Relaxed point defects in GeGa2Se2Si (R-3m)

Each is one defect in a periodic cell, named by the atoms that it adds and removes. Nearby atoms may have rearranged, and its site needn't be the most stable one. Unless it was free, the lattice is the bulk crystal's, which may come from another functional.

One Ga vacancy (Ga27Ge14Se28Si14, charge -1), relaxed in r2SCAN+rVV10:
83
Lattice="-7.6657 -6.6387 0 1.9164 -9.9581 0 -3.8329 -2.2129 22.2724" pbc="T T T"
Ge 0.057 -10.947 0.366
Ge 0.122 -4.423 0.382
Ge -3.806 -11.025 0.53
Ge -1.889 -7.718 0.533
Ge -5.726 -14.323 0.577
Ge -5.694 -7.732 0.571
Ge -3.548 -4.242 0.69
Ga -0.129 -11.139 2.749
Ga -0.126 -4.536 2.767
Ga -5.851 -14.381 3.004
Ga -3.986 -11.213 2.965
Ga -5.768 -7.826 2.992
Ga -2.09 -7.799 2.966
Se -2.466 -3.645 3.052
Se -3.916 -13.377 3.947
Se -5.97 -10.061 4.007
Se -1.997 -10.08 3.965
Se -7.818 -6.765 3.955
Se -3.94 -6.755 4.041
Se -0.169 -6.656 4.025
Se -5.755 -14.392 7.201
Se -7.68 -11.063 7.215
Se -3.839 -11.066 7.197
Se -0.006 -11.083 7.21
Se -1.917 -7.756 7.21
Se -5.758 -7.749 7.208
Se -3.826 -4.42 7.188
Ga -7.676 -13.282 8.317
Ga -3.841 -13.278 8.301
Ga -5.758 -9.958 8.317
Ga -1.93 -9.967 8.316
Ga -7.679 -6.643 8.317
Ga -3.841 -6.631 8.303
Ga -1.934 -3.326 8.337
Si -7.666 -13.282 10.713
Si -3.833 -13.283 10.702
Si -5.75 -9.963 10.713
Si -1.916 -9.963 10.713
Si -7.667 -6.646 10.713
Si -3.833 -6.644 10.704
Si -1.919 -3.325 10.727
Si -7.674 -15.492 11.494
Si -5.757 -12.173 11.49
Si -1.931 -12.172 11.494
Si -7.674 -8.853 11.497
Si -3.841 -8.852 11.492
Si -5.758 -5.533 11.487
Si -1.927 -5.537 11.496
Ga -7.667 -15.502 13.888
Ga -5.742 -12.179 13.885
Ga -1.921 -12.178 13.888
Ga -7.671 -8.856 13.889
Ga -3.834 -8.852 13.889
Ga -5.751 -5.535 13.883
Ga -1.915 -5.544 13.891
Se -5.758 -14.389 15.006
Se -7.668 -11.07 15.003
Se -3.839 -11.064 15.012
Se -9.596 -7.753 15.01
Se -1.92 -7.752 15.014
Se -5.76 -7.744 15.006
Se -3.84 -4.43 15.009
Se -7.567 -15.507 18.329
Se -9.499 -12.136 18.296
Se -5.669 -12.139 18.337
Se -3.783 -8.782 18.278
Se -5.665 -5.475 18.334
Se -7.626 -8.796 18.384
Se -1.749 -12.052 18.481
Ga -9.498 -14.364 19.398
Ga -5.693 -14.362 19.445
Ga -3.774 -10.97 19.437
Ga -5.7 -7.693 19.447
Ga -7.606 -11.037 19.465
Ga -3.734 -4.375 19.456
Ga -9.418 -7.639 19.701
Ge -9.456 -14.39 21.807
Ge -3.767 -10.948 21.833
Ge -5.695 -14.304 21.865
Ge -7.615 -11.039 21.882
Ge -5.658 -7.733 21.867
Ge -3.757 -4.38 21.86
Ge -9.412 -7.644 22.21

One Ga vacancy (Ga27Ge14Se28Si14, charge -2, atomic moments summing to 0.7 μB), relaxed in r2SCAN+rVV10:
83
Lattice="-7.6657 -6.6387 0 1.9164 -9.9581 0 -3.8329 -2.2129 22.2724" pbc="T T T"
Ge -5.726 -14.419 0.491
Ge -3.806 -11.103 0.497
Ge -0.015 -11.111 0.492
Ge -5.729 -7.708 0.497
Ge -1.908 -7.727 0.49
Ge -0.011 -4.44 0.506
Ge -3.818 -4.44 1.073
Ga -5.716 -14.316 2.929
Ga -3.845 -11.168 2.94
Ga 0.052 -11.162 2.933
Ga -2.016 -7.756 2.928
Ga -5.663 -7.721 2.942
Ga -0.052 -4.367 2.95
Se -3.869 -13.288 4.004
Se -5.737 -9.954 3.982
Se -1.9 -10.011 3.952
Se -7.651 -6.608 3.954
Se -3.833 -6.609 3.953
Se -0.066 -6.645 3.954
Se -1.928 -3.33 3.977
Se -5.739 -14.385 7.19
Se -7.653 -11.064 7.185
Se -3.819 -11.056 7.19
Se 0.008 -11.059 7.187
Se -5.741 -7.743 7.188
Se -1.905 -7.739 7.189
Se -3.821 -4.42 7.17
Ga -7.661 -13.271 8.302
Ga -3.826 -13.273 8.289
Ga -5.746 -9.953 8.301
Ga -1.911 -9.949 8.304
Ga -7.664 -6.636 8.303
Ga -3.831 -6.627 8.289
Ga -1.915 -3.315 8.288
Si -7.66 -13.277 10.699
Si -3.828 -13.278 10.69
Si -5.743 -9.958 10.698
Si -1.91 -9.959 10.7
Si -7.66 -6.641 10.699
Si -3.827 -6.639 10.689
Si -1.912 -3.321 10.689
Si -7.668 -15.487 11.482
Si -5.751 -12.168 11.479
Si -1.921 -12.17 11.477
Si -7.672 -8.851 11.478
Si -3.836 -8.847 11.478
Si -5.752 -5.529 11.477
Si -1.921 -5.529 11.478
Ga -7.667 -15.494 13.874
Ga -5.744 -12.176 13.874
Ga -1.917 -12.176 13.873
Ga -7.668 -8.857 13.873
Ga -3.834 -8.854 13.872
Ga -5.751 -5.538 13.872
Ga -1.916 -5.536 13.873
Se -5.756 -14.387 14.995
Se -7.671 -11.067 14.993
Se -3.838 -11.064 14.996
Se -9.59 -7.748 14.995
Se -5.759 -7.747 14.994
Se -1.926 -7.746 14.994
Se -3.842 -4.428 14.994
Se -7.647 -15.491 18.308
Se -9.578 -12.17 18.292
Se -5.744 -12.168 18.295
Se -1.908 -12.165 18.294
Se -7.664 -8.835 18.33
Se -3.834 -8.849 18.316
Se -5.748 -5.535 18.317
Ga -9.581 -14.385 19.427
Ga -7.665 -11.06 19.426
Ga -3.833 -11.066 19.423
Ga -3.838 -4.412 19.423
Ga -5.748 -14.381 19.472
Ga -9.583 -7.73 19.489
Ga -5.762 -7.732 19.511
Ge -9.591 -14.388 21.849
Ge -7.659 -11.064 21.847
Ge -3.843 -11.083 21.844
Ge -3.813 -4.415 21.844
Ge -5.76 -14.538 21.891
Ge -9.447 -7.633 21.908
Ge -5.881 -7.646 21.934

One Ge vacancy (Ga28Ge13Se28Si14, charge -2), loosely relaxed in r2SCAN+rVV10:
83
Lattice="-7.6657 -6.6387 0 1.9164 -9.9581 0 -3.8329 -2.2129 22.2724" pbc="T T T"
Ge -3.388 -4.78 0.22
Ge -0.412 -4.88 0.289
Ge -5.629 -14.353 0.411
Ge -0.047 -11.091 0.405
Ge -3.767 -10.989 0.415
Ge -5.794 -7.884 0.384
Ge -1.726 -7.277 0.429
Ga -3.843 -4.479 2.655
Ga -0.038 -4.528 2.739
Ga -5.728 -14.389 2.842
Ga -3.818 -11.076 2.841
Ga 0.01 -11.124 2.832
Ga -5.735 -7.807 2.812
Ga -1.868 -7.728 2.845
Se -3.806 -13.285 3.945
Se -5.79 -10.02 3.917
Se -7.656 -6.674 3.935
Se -3.852 -6.686 3.946
Se -1.935 -3.372 3.93
Se -1.899 -9.965 3.952
Se 0.039 -6.677 4.044
Se -5.731 -14.386 7.246
Se -7.652 -11.061 7.242
Se -3.821 -11.068 7.239
Se 0.012 -11.065 7.243
Se -5.741 -7.746 7.241
Se -1.907 -7.746 7.245
Se -3.818 -4.427 7.239
Ga -7.66 -13.273 8.353
Ga -3.822 -13.277 8.36
Ga -5.742 -9.955 8.358
Ga -1.913 -9.959 8.359
Ga -7.662 -6.637 8.363
Ga -3.831 -6.635 8.358
Ga -1.912 -3.318 8.358
Si -7.658 -13.279 10.749
Si -3.825 -13.28 10.755
Si -5.743 -9.96 10.753
Si -1.911 -9.96 10.754
Si -7.659 -6.643 10.758
Si -3.828 -6.642 10.754
Si -1.911 -3.322 10.753
Si -7.67 -15.488 11.531
Si -5.751 -12.169 11.532
Si -1.919 -12.169 11.536
Si -7.67 -8.852 11.537
Si -3.836 -8.851 11.537
Si -5.753 -5.531 11.538
Si -1.919 -5.531 11.53
Ga -7.669 -15.49 13.928
Ga -5.747 -12.174 13.929
Ga -1.915 -12.176 13.932
Ga -7.664 -8.853 13.933
Ga -3.835 -8.854 13.934
Ga -5.75 -5.539 13.935
Ga -1.915 -5.538 13.927
Se -5.759 -14.384 15.041
Se -7.672 -11.065 15.041
Se -3.838 -11.064 15.044
Se -9.589 -7.744 15.04
Se -5.757 -7.747 15.047
Se -1.926 -7.745 15.045
Se -3.839 -4.43 15.043
Se -5.744 -5.504 18.24
Se -7.622 -15.485 18.287
Se -1.899 -12.17 18.302
Se -9.536 -12.145 18.331
Se -5.718 -12.135 18.323
Se -7.612 -8.801 18.293
Se -3.781 -8.818 18.309
Ga -9.549 -14.396 19.417
Ga -5.698 -14.377 19.405
Ga -7.63 -10.964 19.401
Ga -3.792 -10.993 19.407
Ga -9.538 -7.765 19.393
Ga -3.875 -4.444 19.374
Ga -5.73 -7.64 19.895
Ge -5.779 -14.553 21.839
Ge -9.621 -14.29 21.848
Ge -3.796 -10.991 21.844
Ge -7.483 -10.881 21.837
Ge -9.483 -7.795 21.833
Ge -3.948 -4.651 21.808

One Ge vacancy (Ga28Ge13Se28Si14, charge -1, atomic moments summing to 0.7 μB), loosely relaxed in r2SCAN+rVV10:
83
Lattice="-7.6657 -6.6387 0 1.9164 -9.9581 0 -3.8329 -2.2129 22.2724" pbc="T T T"
Ge -3.444 -4.747 0.079
Ge -0.339 -4.881 0.328
Ge -5.62 -14.367 0.407
Ge -0.041 -11.109 0.415
Ge -5.786 -7.895 0.389
Ge -1.681 -7.323 0.424
Ge -3.758 -10.968 0.456
Ga -3.742 -4.517 2.583
Ga -5.701 -14.405 2.829
Ga 0.03 -11.122 2.833
Ga -5.733 -7.812 2.812
Ga -1.832 -7.74 2.841
Ga 0.008 -4.536 2.761
Ga -3.788 -11.08 2.866
Se -3.725 -13.337 3.86
Se -5.762 -10.023 3.926
Se -7.64 -6.675 3.94
Se -3.823 -6.674 3.891
Se -1.914 -3.396 3.89
Se -1.872 -9.962 3.957
Se 0.074 -6.686 4.031
Se -5.73 -14.386 7.249
Se -7.654 -11.063 7.246
Se -3.817 -11.066 7.242
Se 0.015 -11.068 7.245
Se -5.733 -7.745 7.245
Se -1.903 -7.745 7.249
Se -3.817 -4.425 7.242
Ga -7.657 -13.273 8.361
Ga -3.822 -13.276 8.363
Ga -5.741 -9.956 8.359
Ga -1.908 -9.958 8.362
Ga -7.66 -6.639 8.363
Ga -3.826 -6.632 8.362
Ga -1.911 -3.32 8.365
Si -7.657 -13.28 10.754
Si -3.825 -13.28 10.757
Si -5.741 -9.962 10.752
Si -1.91 -9.962 10.755
Si -7.659 -6.642 10.755
Si -3.826 -6.641 10.754
Si -1.909 -3.323 10.758
Si -7.668 -15.489 11.528
Si -5.75 -12.17 11.53
Si -1.918 -12.171 11.532
Si -7.666 -8.851 11.527
Si -3.834 -8.851 11.528
Si -5.751 -5.533 11.529
Si -1.918 -5.533 11.531
Ga -7.667 -15.492 13.923
Ga -5.747 -12.175 13.925
Ga -1.914 -12.173 13.927
Ga -7.662 -8.856 13.92
Ga -3.834 -8.854 13.921
Ga -5.75 -5.542 13.923
Ga -1.916 -5.539 13.925
Se -5.756 -14.386 15.037
Se -7.672 -11.065 15.037
Se -3.839 -11.061 15.038
Se -9.584 -7.745 15.035
Se -5.755 -7.75 15.039
Se -1.927 -7.748 15.041
Se -3.842 -4.43 15.035
Se -7.67 -15.474 18.292
Se -1.952 -12.174 18.268
Se -9.548 -12.134 18.344
Se -5.739 -12.11 18.297
Se -7.633 -8.774 18.347
Se -5.787 -5.532 18.325
Se -3.91 -8.745 18.48
Ga -9.567 -14.369 19.448
Ga -5.758 -14.327 19.406
Ga -7.642 -10.972 19.426
Ga -3.82 -11.005 19.425
Ga -9.616 -7.761 19.377
Ga -3.88 -4.427 19.392
Ga -5.896 -7.583 19.896
Ge -5.793 -14.506 21.827
Ge -3.77 -11.026 21.846
Ge -9.517 -7.829 21.796
Ge -3.939 -4.652 21.818
Ge -9.579 -14.3 21.869
Ge -7.477 -10.883 21.852

One Si vacancy (Ga28Ge14Se28Si13, charge -2), relaxed in r2SCAN+rVV10:
83
Lattice="-7.6657 -6.6387 0 1.9164 -9.9581 0 -3.8329 -2.2129 22.2724" pbc="T T T"
Ge -5.756 -14.383 0.477
Ge -3.837 -11.064 0.472
Ge -0.004 -11.064 0.469
Ge -5.754 -7.743 0.477
Ge -1.921 -7.741 0.472
Ge -3.838 -4.423 0.471
Ge -0.004 -4.425 0.477
Ga -5.748 -14.404 2.908
Ga -3.829 -11.073 2.899
Ga 0.003 -11.062 2.897
Ga -5.759 -7.746 2.908
Ga -1.912 -7.745 2.899
Ga -3.831 -4.434 2.899
Ga 0.002 -4.433 2.905
Se -3.84 -13.286 4.009
Se -5.753 -9.963 4.007
Se -1.919 -9.959 4.01
Se -7.678 -6.646 4.035
Se -3.838 -6.644 4.009
Se -0.002 -6.643 4.015
Se -1.925 -3.316 4.007
Se -3.779 -11.053 7.171
Se -7.664 -11.014 7.217
Se -1.822 -7.752 7.214
Se -3.823 -4.444 7.199
Se -5.715 -14.42 7.298
Se -5.734 -7.719 7.26
Se 0.186 -10.98 7.521
Ga -3.873 -13.266 8.239
Ga -5.701 -9.88 8.238
Ga -3.829 -6.705 8.241
Ga -7.558 -13.254 8.261
Ga -1.844 -9.995 8.285
Ga -1.954 -3.26 8.29
Si -3.793 -13.253 10.64
Si -5.756 -10.021 10.638
Si -3.801 -6.672 10.641
Si -7.681 -13.235 10.657
Si -1.994 -9.931 10.675
Si -1.977 -3.376 10.68
Ga -7.722 -6.664 10.762
Si -7.701 -8.948 11.347
Si -5.715 -5.516 11.3
Si -7.767 -15.438 11.376
Si -5.738 -12.204 11.438
Si -1.925 -12.135 11.448
Si -3.91 -8.861 11.452
Si -1.944 -5.553 11.459
Ga -7.677 -8.857 13.746
Ga -5.796 -5.548 13.711
Ga -7.683 -15.495 13.767
Ga -5.76 -12.173 13.822
Ga -1.937 -12.178 13.826
Ga -3.857 -8.865 13.831
Ga -1.938 -5.556 13.832
Se -5.776 -14.404 14.921
Se -7.691 -11.058 14.942
Se -9.588 -7.745 14.92
Se -5.792 -7.732 14.917
Se -3.895 -4.451 14.92
Se -3.856 -11.068 14.985
Se -1.938 -7.766 14.966
Se -7.66 -15.491 18.295
Se -9.572 -12.168 18.293
Se -5.743 -12.171 18.29
Se -1.907 -12.172 18.294
Se -7.657 -8.852 18.296
Se -3.826 -8.85 18.292
Se -5.741 -5.531 18.295
Ga -9.585 -14.379 19.417
Ga -5.751 -14.38 19.413
Ga -7.663 -11.063 19.421
Ga -3.833 -11.063 19.412
Ga -9.579 -7.743 19.418
Ga -5.748 -7.742 19.417
Ga -3.829 -4.424 19.417
Ge -9.576 -14.39 21.841
Ge -5.743 -14.388 21.836
Ge -7.66 -11.069 21.844
Ge -3.827 -11.069 21.836
Ge -9.578 -7.748 21.841
Ge -5.742 -7.746 21.838
Ge -3.824 -4.433 21.841

One Se vacancy (Ga28Ge14Se27Si14, charge +2), relaxed in r2SCAN+rVV10:
83
Lattice="-7.6657 -6.6387 0 1.9164 -9.9581 0 -3.8329 -2.2129 22.2724" pbc="T T T"
Ge -5.762 -14.429 0.344
Ge -5.786 -7.719 0.347
Ge 0.036 -11.023 0.352
Ge -3.824 -4.427 0.441
Ge -3.836 -11.063 0.485
Ge -1.918 -7.734 0.456
Ge -0.018 -4.433 0.46
Ga -5.481 -7.878 2.747
Ga -5.799 -14.239 2.769
Ga -0.175 -11.104 2.774
Ga -3.862 -11.093 2.913
Ga -1.868 -7.75 2.882
Ga -3.862 -4.437 2.857
Ga -0.033 -4.384 2.877
Se -3.893 -13.343 3.992
Se -1.922 -9.967 4.019
Se -5.785 -9.93 4.022
Se -3.817 -6.632 4.007
Se 0.022 -6.629 4.02
Se -1.953 -3.27 3.983
Se -5.743 -14.394 7.256
Se -7.657 -11.063 7.253
Se -3.824 -11.064 7.257
Se 0.023 -11.054 7.252
Se -5.752 -7.738 7.255
Se -1.913 -7.743 7.26
Se -3.821 -4.422 7.257
Ga -7.665 -13.274 8.373
Ga -3.834 -13.277 8.374
Ga -5.748 -9.953 8.374
Ga -1.908 -9.957 8.374
Ga -7.663 -6.633 8.392
Ga -3.839 -6.633 8.375
Ga -1.911 -3.309 8.373
Si -7.663 -13.277 10.77
Si -3.83 -13.278 10.772
Si -5.748 -9.957 10.772
Si -1.913 -9.96 10.772
Si -7.662 -6.641 10.784
Si -3.832 -6.64 10.771
Si -1.913 -3.318 10.771
Si -7.673 -15.487 11.533
Si -5.755 -12.168 11.532
Si -1.922 -12.168 11.536
Si -7.673 -8.851 11.542
Si -3.839 -8.85 11.534
Si -5.754 -5.528 11.539
Si -1.924 -5.53 11.53
Ga -7.674 -15.487 13.928
Ga -5.755 -12.174 13.929
Ga -1.922 -12.174 13.934
Ga -7.676 -8.856 13.94
Ga -3.839 -8.853 13.931
Ga -5.755 -5.532 13.936
Ga -1.923 -5.535 13.928
Se -5.766 -14.383 15.046
Se -7.681 -11.07 15.047
Se -3.847 -11.064 15.046
Se -9.599 -7.738 15.049
Se -5.762 -7.744 15.046
Se -1.929 -7.744 15.046
Se -3.842 -4.427 15.051
Se -7.644 -15.468 18.294
Se -9.558 -12.178 18.29
Se -5.747 -12.177 18.263
Se -1.898 -12.175 18.256
Se -7.64 -8.867 18.268
Se -3.809 -8.827 18.264
Se -5.747 -5.528 18.278
Ga -3.831 -11.054 19.313
Ga -9.564 -7.743 19.329
Ga -3.827 -4.428 19.349
Ga -9.575 -14.386 19.4
Ga -5.729 -14.365 19.4
Ga -7.654 -11.063 19.389
Ga -5.742 -7.741 19.378
Ge -3.862 -11.045 21.739
Ge -7.645 -11.079 21.84
Ge -5.741 -7.753 21.805
Ge -9.548 -7.727 21.761
Ge -3.83 -4.465 21.78
Ge -9.573 -14.374 21.855
Ge -5.745 -14.384 21.853

One Se vacancy (Ga28Ge14Se27Si14, charge -2), loosely relaxed in r2SCAN+rVV10:
83
Lattice="-7.6657 -6.6387 0 1.9164 -9.9581 0 -3.8329 -2.2129 22.2724" pbc="T T T"
Ge -3.844 -11.093 0.508
Ge -0.018 -11.066 0.526
Ge -5.692 -7.758 0.53
Ge -1.897 -7.783 0.483
Ge -3.842 -4.436 0.49
Ge -0.005 -4.431 0.52
Ge -5.747 -14.538 0.593
Ga -3.969 -11.068 2.942
Ga -1.897 -7.684 2.924
Ga -3.831 -4.264 2.933
Ga -5.783 -15.368 2.967
Ga 0.066 -10.596 2.968
Ga -5.859 -7.285 2.971
Ga -0.03 -4.392 2.958
Se -3.991 -13.38 3.918
Se 0.084 -6.691 3.918
Se -1.89 -3.053 3.942
Se -2.089 -9.902 4.034
Se -5.829 -9.773 3.952
Se -3.712 -6.484 4.024
Se -5.742 -14.383 7.185
Se -7.658 -11.055 7.175
Se -3.829 -11.055 7.184
Se 0.02 -11.04 7.193
Se -5.743 -7.724 7.186
Se -1.909 -7.734 7.187
Se -3.822 -4.404 7.186
Ga -7.667 -13.264 8.291
Ga -3.835 -13.263 8.294
Ga -5.752 -9.944 8.289
Ga -1.919 -9.942 8.295
Ga -7.659 -6.621 8.317
Ga -3.828 -6.615 8.294
Ga -1.907 -3.303 8.292
Si -7.661 -13.274 10.689
Si -3.831 -13.274 10.692
Si -5.748 -9.953 10.688
Si -1.912 -9.956 10.692
Si -7.66 -6.635 10.709
Si -3.829 -6.634 10.691
Si -1.912 -3.314 10.691
Si -7.673 -15.482 11.476
Si -5.755 -12.162 11.474
Si -1.923 -12.165 11.475
Si -7.671 -8.847 11.481
Si -3.839 -8.844 11.471
Si -5.751 -5.524 11.481
Si -1.921 -5.525 11.473
Ga -7.673 -15.489 13.871
Ga -5.748 -12.177 13.87
Ga -1.919 -12.179 13.87
Ga -7.67 -8.857 13.876
Ga -3.835 -8.85 13.866
Ga -5.748 -5.534 13.875
Ga -1.918 -5.539 13.868
Se -5.759 -14.387 14.988
Se -7.675 -11.072 14.988
Se -3.84 -11.062 14.983
Se -9.595 -7.743 14.986
Se -5.758 -7.745 14.989
Se -1.929 -7.744 14.992
Se -3.837 -4.428 14.994
Se -7.662 -15.498 18.313
Se -5.727 -12.204 18.253
Se -1.882 -12.197 18.298
Se -7.628 -8.881 18.288
Se -3.81 -8.852 18.305
Se -5.718 -5.546 18.344
Se -9.576 -12.233 18.385
Ga -5.746 -14.388 19.45
Ga -7.63 -11.1 19.441
Ga -3.831 -11.081 19.405
Ga -9.547 -7.762 19.43
Ga -9.579 -14.453 19.55
Ga -5.737 -7.768 19.464
Ga -3.811 -4.419 19.508
Ge -3.813 -11.108 21.808
Ge -9.562 -7.787 21.834
Ge -5.735 -14.403 21.876
Ge -7.643 -11.105 21.86
Ge -5.737 -7.769 21.89
Ge -3.803 -4.418 21.927
Ge -9.585 -14.502 21.999

One Se vacancy (Ga28Ge14Se27Si14, charge -1, atomic moments summing to 0.6 μB), relaxed in r2SCAN+rVV10:
83
Lattice="-7.6657 -6.6387 0 1.9164 -9.9581 0 -3.8329 -2.2129 22.2724" pbc="T T T"
Ge -3.855 -11.084 0.501
Ge 0.002 -11.037 0.475
Ge -1.9 -7.766 0.485
Ge -5.737 -7.72 0.504
Ge -3.838 -4.433 0.489
Ge -0.007 -4.434 0.501
Ge -5.756 -14.487 0.551
Ga -3.944 -11.117 2.927
Ga 0.102 -10.736 2.918
Ga -1.908 -7.735 2.922
Ga 0.003 -4.44 2.929
Ga -3.82 -4.323 2.924
Ga -5.788 -15.168 2.951
Ga -5.871 -7.413 2.962
Se -3.975 -13.428 3.938
Se 0.074 -6.735 3.943
Se -1.865 -3.134 3.949
Se -2.002 -9.975 4.011
Se -5.805 -9.834 3.967
Se -3.757 -6.538 4.022
Se -5.743 -14.385 7.197
Se -7.659 -11.054 7.186
Se -3.827 -11.055 7.191
Se 0.02 -11.042 7.195
Se -5.749 -7.726 7.191
Se -1.911 -7.735 7.195
Se -3.823 -4.406 7.194
Ga -7.668 -13.264 8.302
Ga -3.834 -13.264 8.304
Ga -5.752 -9.944 8.301
Ga -1.915 -9.944 8.304
Ga -7.662 -6.624 8.328
Ga -3.833 -6.619 8.303
Ga -1.91 -3.3 8.303
Si -7.662 -13.271 10.699
Si -3.83 -13.272 10.701
Si -5.747 -9.95 10.699
Si -1.911 -9.953 10.701
Si -7.66 -6.634 10.719
Si -3.829 -6.633 10.7
Si -1.913 -3.312 10.7
Si -7.673 -15.479 11.486
Si -5.755 -12.16 11.481
Si -1.923 -12.162 11.485
Si -7.672 -8.846 11.49
Si -3.838 -8.843 11.481
Si -5.751 -5.521 11.489
Si -1.922 -5.523 11.481
Ga -7.672 -15.485 13.881
Ga -5.748 -12.173 13.877
Ga -1.918 -12.175 13.882
Ga -7.67 -8.853 13.885
Ga -3.835 -8.847 13.878
Ga -5.75 -5.53 13.883
Ga -1.917 -5.534 13.878
Se -5.759 -14.381 14.999
Se -7.673 -11.067 14.998
Se -3.841 -11.06 14.995
Se -9.594 -7.74 14.998
Se -5.758 -7.741 14.999
Se -1.928 -7.741 15.002
Se -3.838 -4.427 15.003
Se -7.646 -15.474 18.317
Se -5.75 -12.178 18.298
Se -1.886 -12.182 18.297
Se -7.636 -8.867 18.296
Se -3.814 -8.834 18.293
Se -5.729 -5.526 18.338
Se -9.576 -12.205 18.368
Ga -3.828 -11.058 19.384
Ga -9.553 -7.739 19.412
Ga -5.74 -7.748 19.446
Ga -9.578 -14.428 19.505
Ga -5.737 -14.37 19.463
Ga -7.663 -11.067 19.459
Ga -3.818 -4.415 19.477
Ge -3.817 -11.073 21.788
Ge -9.569 -7.75 21.819
Ge -9.588 -14.467 21.946
Ge -5.739 -14.391 21.895
Ge -7.657 -11.083 21.894
Ge -5.743 -7.762 21.87
Ge -3.811 -4.428 21.897

One interstitial Ga atom (Ga29Ge14Se28Si14, charge +3), relaxed in r2SCAN+rVV10:
85
Lattice="-7.6657 -6.6387 0 1.9164 -9.9581 0 -3.8329 -2.2129 22.2724" pbc="T T T"
Ge -5.774 -14.383 0.247
Ge -3.829 -11.048 0.279
Ge -3.812 -4.433 0.252
Ge 0.006 -11.054 0.359
Ge -5.757 -7.745 0.362
Ge -1.912 -7.74 0.371
Ge -0.009 -4.41 0.362
Ga -5.924 -14.469 2.652
Ga -3.826 -10.838 2.677
Ga -3.644 -4.509 2.657
Ga -0.007 -11.066 2.777
Ga -5.756 -7.701 2.779
Ga -1.905 -7.726 2.802
Ga 0.037 -4.411 2.779
Se -3.832 -13.258 3.446
Se -5.734 -9.924 3.918
Se -1.921 -9.946 3.924
Se -7.685 -6.609 3.912
Se -3.834 -6.606 3.915
Se 0.016 -6.622 3.923
Se -1.907 -3.316 3.911
Ga -3.855 -13.313 5.884
Se -7.711 -11.072 7.258
Se 0.047 -11.052 7.267
Se -5.741 -7.802 7.259
Se -1.916 -7.768 7.266
Se -3.816 -11.178 7.447
Se -3.916 -4.408 7.446
Se -5.673 -14.345 7.468
Ga -5.843 -9.979 8.439
Ga -1.815 -9.936 8.447
Ga -3.854 -6.764 8.447
Ga -1.88 -3.257 8.445
Ga -7.756 -13.223 8.451
Ga -7.618 -6.738 8.454
Ga -3.828 -13.287 8.799
Si -5.753 -9.987 10.843
Si -1.924 -9.987 10.846
Si -3.836 -6.658 10.845
Si -1.927 -3.344 10.847
Si -7.67 -13.301 10.853
Si -7.667 -6.658 10.853
Si -3.833 -13.3 11.114
Si -7.68 -15.512 11.601
Si -7.68 -8.874 11.609
Si -3.848 -8.873 11.599
Si -1.932 -5.552 11.613
Si -5.802 -12.169 11.671
Si -1.886 -12.166 11.683
Si -5.758 -5.6 11.677
Ga -7.671 -15.519 14.009
Ga -7.682 -8.878 14.026
Ga -3.843 -8.886 14.006
Ga -1.936 -5.56 14.016
Ga -5.798 -12.175 14.059
Ga -1.885 -12.182 14.072
Ga -5.758 -5.596 14.066
Se -5.772 -14.405 15.106
Se -7.72 -11.076 15.139
Se -3.85 -11.088 15.105
Se -5.762 -7.808 15.134
Se -1.933 -7.776 15.091
Se -9.568 -7.744 15.15
Se -3.85 -4.455 15.121
Se -7.652 -15.49 18.238
Se -9.575 -12.163 18.218
Se -5.754 -12.172 18.202
Se -1.899 -12.176 18.214
Se -3.804 -8.858 18.2
Se -7.647 -8.845 18.206
Se -5.73 -5.534 18.218
Ga -9.58 -14.372 19.309
Ga -5.737 -14.377 19.307
Ga -7.666 -11.05 19.302
Ga -3.836 -11.074 19.282
Ga -9.572 -7.751 19.309
Ga -5.724 -7.754 19.288
Ga -3.827 -4.422 19.32
Ge -9.592 -14.361 21.729
Ge -5.72 -14.371 21.729
Ge -3.856 -11.079 21.7
Ge -7.653 -11.025 21.724
Ge -9.576 -7.76 21.726
Ge -5.707 -7.766 21.704
Ge -3.828 -4.421 21.741
